Relaxed surfaces of Te2Ni2AuCo3 (P3m1)

Miller indices refer to the conventional cell with roughly a = 4.1 Å, c = 9.6 Å. A slab's termination, or an adsorbate's site, needn't be the most stable one. Unless it was free, the lattice is the bulk crystal's, which may come from another functional.

A (0001) slab (1 Au, 3 Co, 2 Ni and 2 Te atoms, net moment 5.7 μB), relaxed in RPBE with the first 5 atoms held:
8
Lattice="4.0941 0 0 -2.047 3.5456 0 0 0 20.7907" pbc="T T F"
Te 2.047 1.182 5.852
Ni 0 2.364 6.717
Co 0 0 7.71
Co 2.047 1.182 8.628
Co 0 2.364 9.153
Au 0 0 10.321
Ni 2.047 1.182 11.512
Te 0 2.364 12.474

A (0001) slab with H added as an adsorbate (3 Au, 9 Co, 1 H, 6 Ni and 6 Te atoms, net moment 17.4 μB), relaxed in RPBE with the first 15 atoms held:
25
Lattice="0 7.0912 0 -6.1411 3.5456 0 0 0 20.7907" pbc="T T F"
Te -2.047 1.182 5.852
Te -4.094 4.727 5.852
Te 0 4.727 5.852
Ni -4.094 2.364 6.717
Ni 0 2.364 6.717
Ni -2.047 5.909 6.717
Co 0 0 7.71
Co -2.047 3.546 7.71
Co -4.094 7.091 7.71
Co -2.047 1.182 8.628
Co -4.094 4.727 8.628
Co 0 4.727 8.628
Co -4.094 2.364 9.153
Co 0 2.364 9.153
Co -2.047 5.909 9.153
Au -6.077 3.583 10.331
Au -2.11 3.583 10.328
Au -4.093 7.018 10.328
Ni -2.047 1.183 11.421
Ni 0.001 4.727 11.421
Ni -4.093 4.728 11.801
Te -0.101 2.421 12.486
Te -1.944 5.969 12.484
Te -4.095 9.339 12.486
H -4.072 4.74 13.271

A (0001) slab with H added as an adsorbate (3 Au, 9 Co, 1 H, 6 Ni and 6 Te atoms, net moment 17.1 μB), relaxed in RPBE with the first 12 atoms held:
25
Lattice="0 7.0912 0 -6.1411 3.5456 0 0 0 20.7907" pbc="T T F"
Te -4.094 2.364 5.829
Te 0 2.364 5.829
Te -2.047 5.909 5.829
Ni -2.047 1.182 6.789
Ni -4.094 4.727 6.789
Ni 0 4.727 6.789
Au 0 0 7.988
Au -2.047 3.546 7.988
Au -4.094 7.091 7.988
Co -4.094 2.364 9.138
Co 0 2.364 9.138
Co -2.047 5.909 9.138
Co -4.078 4.718 9.697
Co 0 4.746 9.695
Co -2.063 8.264 9.695
Co -0.001 0.039 10.578
Co -2.013 3.526 10.578
Co -4.128 7.072 10.578
Ni -4.094 2.364 11.536
Ni -2.048 5.909 11.536
Ni 0.001 2.363 11.755
Te -4.026 4.688 12.457
Te 0 4.806 12.455
Te -2.116 8.234 12.455
H -6.14 5.909 13.237

A (0001) slab with H added as an adsorbate (3 Au, 9 Co, 1 H, 6 Ni and 6 Te atoms, net moment 16.6 μB), relaxed in RPBE with the first 12 atoms held:
25
Lattice="0 7.0912 0 -6.1411 3.5456 0 0 0 20.7907" pbc="T T F"
Te -4.094 2.364 5.829
Te 0 2.364 5.829
Te -2.047 5.909 5.829
Ni -2.047 1.182 6.789
Ni -4.094 4.727 6.789
Ni 0 4.727 6.789
Au 0 0 7.988
Au -2.047 3.546 7.988
Au -4.094 7.091 7.988
Co -4.094 2.364 9.138
Co 0 2.364 9.138
Co -2.047 5.909 9.138
Co -2.057 1.188 9.297
Co -4.053 4.723 10.068
Co -6.117 8.239 10.069
Co -0.206 0.119 10.508
Co -2.026 3.293 10.58
Co -3.864 7.199 10.58
Ni -1.93 5.669 11.536
Ni -5.875 5.928 11.536
Ni -4.326 2.497 11.601
H -5.703 3.292 11.9
Te -2.023 1.168 12.184
Te -3.915 4.775 12.734
Te -6.092 8.094 12.735

A (0001) slab (3 Au, 9 Co, 6 Ni and 6 Te atoms, net moment 16.7 μB), relaxed in RPBE with the first 12 atoms held:
24
Lattice="0 7.0912 0 -6.1411 3.5456 0 0 0 20.7907" pbc="T T F"
Te -4.094 2.364 5.829
Te 0 2.364 5.829
Te -2.047 5.909 5.829
Ni -2.047 1.182 6.789
Ni -4.094 4.727 6.789
Ni 0 4.727 6.789
Au 0 0 7.988
Au -2.047 3.546 7.988
Au -4.094 7.091 7.988
Co -4.094 2.364 9.138
Co 0 2.364 9.138
Co -2.047 5.909 9.138
Co -2.047 1.182 9.318
Co -4.096 4.728 10.068
Co -0.001 4.729 10.068
Co -0.188 0.109 10.56
Co -2.05 3.336 10.558
Co -3.914 7.198 10.558
Ni -4.285 2.474 11.548
Ni -2.049 5.694 11.549
Ni -5.956 6.019 11.548
Te -2.05 1.184 12.165
Te -4.096 4.728 12.694
Te -0.001 4.73 12.694

A (0001) slab with CO added as an adsorbate (3 Au, 1 C, 9 Co, 6 Ni, 1 O and 6 Te atoms, net moment 16.7 μB), relaxed in RPBE with the first 12 atoms held:
26
Lattice="0 7.0912 0 -6.1411 3.5456 0 0 0 20.7907" pbc="T T F"
Te -4.094 2.364 5.829
Te 0 2.364 5.829
Te -2.047 5.909 5.829
Ni -2.047 1.182 6.789
Ni -4.094 4.727 6.789
Ni 0 4.727 6.789
Au 0 0 7.988
Au -2.047 3.546 7.988
Au -4.094 7.091 7.988
Co -4.094 2.364 9.138
Co 0 2.364 9.138
Co -2.047 5.909 9.138
Co -4.094 4.727 9.32
Co -2.047 1.182 10.065
Co 0 4.728 10.067
Co -5.956 3.653 10.556
Co -2.233 3.652 10.556
Co -4.094 6.877 10.556
Ni -0.187 2.473 11.548
Ni -1.859 6.017 11.548
Ni -4.094 9.238 11.548
Te -4.094 4.727 12.169
Te -2.047 1.182 12.688
Te 0 4.728 12.69
C -4.231 4.986 17.002
O -4.497 5.831 17.719

A (0001) slab with CO added as an adsorbate (3 Au, 1 C, 9 Co, 6 Ni, 1 O and 6 Te atoms, net moment 16.6 μB), relaxed in RPBE with the first 15 atoms held:
26
Lattice="0 7.0912 0 -6.1411 3.5456 0 0 0 20.7907" pbc="T T F"
Te -2.047 1.182 5.852
Te -4.094 4.727 5.852
Te 0 4.727 5.852
Ni -4.094 2.364 6.717
Ni 0 2.364 6.717
Ni -2.047 5.909 6.717
Co 0 0 7.71
Co -2.047 3.546 7.71
Co -4.094 7.091 7.71
Co -2.047 1.182 8.628
Co -4.094 4.727 8.628
Co 0 4.727 8.628
Co -4.094 2.364 9.153
Co 0 2.364 9.153
Co -2.047 5.909 9.153
Au 0 0 10.319
Au -2.047 3.546 10.319
Au -4.094 7.092 10.319
Ni -2.046 1.182 11.515
Ni -4.095 4.728 11.514
Ni 0 4.727 11.516
Te -4.094 2.364 12.479
Te 0 2.364 12.48
Te -2.047 5.909 12.479
C -6.063 5.813 17.014
O -5.251 6.526 17.377

A (0001) slab (3 Au, 9 Co, 6 Ni and 6 Te atoms, net moment 16.6 μB), relaxed in RPBE with the first 15 atoms held:
24
Lattice="0 7.0912 0 -6.1411 3.5456 0 0 0 20.7907" pbc="T T F"
Te -2.047 1.182 5.852
Te -4.094 4.727 5.852
Te 0 4.727 5.852
Ni -4.094 2.364 6.717
Ni 0 2.364 6.717
Ni -2.047 5.909 6.717
Co 0 0 7.71
Co -2.047 3.546 7.71
Co -4.094 7.091 7.71
Co -2.047 1.182 8.628
Co -4.094 4.727 8.628
Co 0 4.727 8.628
Co -4.094 2.364 9.153
Co 0 2.364 9.153
Co -2.047 5.909 9.153
Au -6.139 3.547 10.32
Au -2.049 3.547 10.32
Au -4.094 7.088 10.319
Ni -2.047 1.183 11.507
Ni -4.093 4.727 11.515
Ni -6.14 8.273 11.507
Te -4.094 2.363 12.477
Te 0 2.364 12.474
Te -2.045 5.91 12.473
